Relaxed structures: I4/m Nb4N5(001) on P213 RuGe(100)

1 cell of Nb4N5(001) on 2 of RuGe(100), with [010] along [011]; the film is strained by −0.2% and −0.2% in the plane and +0.4% along its normal. The learned potential PET-MAD placed the film on the substrate, for up to three pairs of terminations. DFT then relaxed up to 6 Å on each side of the interface, with the rest of the substrate held and the rest of the film rigid, and the same atoms of each slab alone.

The interface (40 Ge, 30 N, 24 Nb and 40 Ru atoms), relaxed in r2SCAN+rVV10:
134
Lattice="4.8428 4.8428 0 -4.8428 4.8428 0 0 0 50.4" pbc="T T F"
Ge 0.853 3.149 7.328
Ge 0.853 7.992 7.328
Ru -3.267 5.581 7.427
Ru 1.576 5.581 7.427
Ge -0.852 5.588 8.053
Ge 3.991 5.588 8.053
Ru -1.673 3.103 8.311
Ru -1.673 7.946 8.311
Ru 0.627 4.194 9.631
Ru 0.627 9.036 9.631
Ge 1.654 1.68 9.717
Ge 1.654 6.523 9.717
Ge -1.631 4.062 10.579
Ge 3.212 4.062 10.579
Ru -0.614 1.804 10.739
Ru -0.613 6.646 10.739
Ru -3.036 5.476 11.97
Ru 1.807 5.476 11.97
Ge 0.792 3.213 12.154
Ge 0.792 8.056 12.154
Ge -0.792 0.792 12.992
Ge -0.792 5.635 12.992
Ru -1.8 3.042 13.163
Ru 3.042 3.042 13.163
Ru -4.222 4.222 14.405
Ru 0.621 4.222 14.405
Ge 1.629 1.629 14.576
Ge 1.63 6.472 14.576
Ge -1.629 4.051 15.413
Ge 3.213 4.051 15.413
Ru -0.621 1.8 15.584
Ru -0.621 6.643 15.584
Ru -3.042 5.464 16.826
Ru 1.8 5.464 16.826
Ge 0.792 3.213 16.997
Ge 0.792 8.056 16.997
Ge -0.792 0.792 17.835
Ge -0.792 5.635 17.835
Ru -1.8 3.042 18.006
Ru 3.042 3.042 18.006
Ru -4.222 4.222 19.248
Ru 0.621 4.222 19.248
Ge 1.629 1.629 19.419
Ge 1.63 6.472 19.419
Ge -1.629 4.051 20.256
Ge 3.213 4.051 20.256
Ru -0.621 1.8 20.427
Ru -0.621 6.643 20.427
Ru -3.042 5.464 21.669
Ru 1.8 5.464 21.669
Ge 0.792 3.213 21.84
Ge 0.792 8.056 21.84
Ge -0.792 0.792 22.677
Ge -0.792 5.635 22.677
Ru -1.8 3.042 22.849
Ru 3.042 3.042 22.849
Ru -4.222 4.222 24.09
Ru 0.621 4.222 24.09
Ge 1.629 1.629 24.261
Ge 1.63 6.472 24.261
Ge -1.639 4.059 25.107
Ge 3.221 4.052 25.103
Ru -0.625 1.804 25.245
Ru -0.611 6.637 25.263
Ru 1.813 5.442 26.499
Ru -3.064 5.494 26.501
Ge 0.803 3.181 26.692
Ge 0.762 8.078 26.697
Ge -0.774 0.802 27.531
Ge -0.769 5.601 27.499
Ru -1.808 3.057 27.589
Ru -1.772 7.867 27.664
Ru 0.732 4.193 28.928
Ru -4.19 4.265 28.989
Ge 1.691 6.498 29.122
Ge 1.496 1.769 29.344
Ge -1.774 4.345 29.707
Ge 3.209 4.096 29.896
Ru -0.607 6.589 29.991
Ru -1.096 2.068 30.37
Nb 1.174 8.18 31.832
N 0.305 6.222 31.996
Nb -0.497 4.302 32.197
Nb 2.33 5.217 32.167
N -1.663 2.336 32.274
N 1.26 3.267 32.266
N -2.57 5.103 32.296
Nb -1.773 7.158 32.257
N -0.603 9.032 32.363
N -0.697 4.24 34.315
N 2.269 5.11 34.281
N -1.634 7.172 34.331
N 1.326 8.069 34.288
N 0.292 1.311 34.4
Nb -1.671 2.232 34.373
Nb 1.15 3.154 34.415
Nb -2.643 5.242 34.37
Nb -0.498 9.124 34.412
Nb 2.235 5.269 36.445
Nb -1.574 7.004 36.435
N -1.617 2.338 36.538
Nb -0.535 4.26 36.455
N 0.328 6.142 36.487
Nb 1.181 8.028 36.476
N 1.358 3.225 36.559
N 4.134 4.21 36.563
N -2.573 5.091 36.559
N 0.324 1.297 38.65
N -0.71 4.191 38.645
N 2.272 5.101 38.646
N -1.618 7.172 38.647
N 1.362 8.087 38.647
Nb -1.566 2.166 38.664
Nb 1.198 3.182 38.663
Nb -2.627 5.267 38.661
Nb -0.547 9.093 38.658
N -1.578 2.282 40.82
N 1.31 3.199 40.819
N 4.18 4.238 40.817
Nb -0.57 4.286 40.793
N -2.615 5.151 40.817
Nb 2.178 5.243 40.792
N 0.323 6.14 40.761
Nb -1.53 7.035 40.795
Nb 1.219 7.99 40.794
Nb -1.682 2.196 42.788
Nb 1.222 3.288 42.785
Nb -2.521 5.237 42.781
Nb -0.576 8.987 42.784
N -0.717 4.137 42.974
N 2.324 5.099 42.976
N -1.674 7.175 42.975
N 1.356 8.139 42.978
N 0.324 1.297 43.121

The strained slab of I4/m Nb4N5(001) alone (30 N and 24 Nb atoms), relaxed in r2SCAN+rVV10:
54
Lattice="4.8428 4.8428 0 -4.8428 4.8428 0 0 0 25.6" pbc="T T F"
N 0.327 6.137 7.18
N -1.648 2.362 7.412
N 1.396 3.272 7.413
N 4.101 4.16 7.414
N -2.54 5.07 7.412
Nb -0.557 4.179 7.572
Nb 2.282 5.255 7.572
Nb -1.628 7.019 7.572
Nb 1.212 8.095 7.572
N 0.327 1.294 9.597
Nb -1.527 2.175 9.575
Nb 1.208 3.149 9.574
N -0.673 4.225 9.557
N 2.239 5.136 9.556
Nb -2.661 5.257 9.575
N -1.585 7.138 9.556
N 1.328 8.05 9.556
Nb -0.553 9.125 9.575
Nb -0.552 4.244 11.667
Nb 2.22 5.259 11.668
N 0.327 6.138 11.696
Nb -1.565 7.017 11.668
Nb 1.206 8.03 11.666
N -1.627 2.325 11.753
N 1.358 3.249 11.752
N 4.14 4.184 11.751
N -2.562 5.107 11.752
N 0.326 1.297 13.855
Nb -1.565 2.166 13.869
Nb 1.199 3.182 13.868
N -0.708 4.191 13.851
N 2.274 5.101 13.851
Nb -2.626 5.267 13.866
N -1.616 7.172 13.852
N 1.363 8.086 13.852
Nb -0.546 9.093 13.863
N -1.577 2.282 16.025
N 1.312 3.199 16.024
N 4.182 4.238 16.022
Nb -0.569 4.286 15.998
N -2.614 5.151 16.022
Nb 2.18 5.243 15.997
N 0.324 6.139 15.966
Nb -1.529 7.035 16
Nb 1.221 7.989 15.999
Nb -1.68 2.196 17.993
Nb 1.224 3.288 17.989
Nb -2.519 5.237 17.986
Nb -0.574 8.987 17.989
N -0.715 4.137 18.179
N 2.325 5.099 18.181
N -1.673 7.175 18.18
N 1.358 8.139 18.183
N 0.326 1.297 18.326
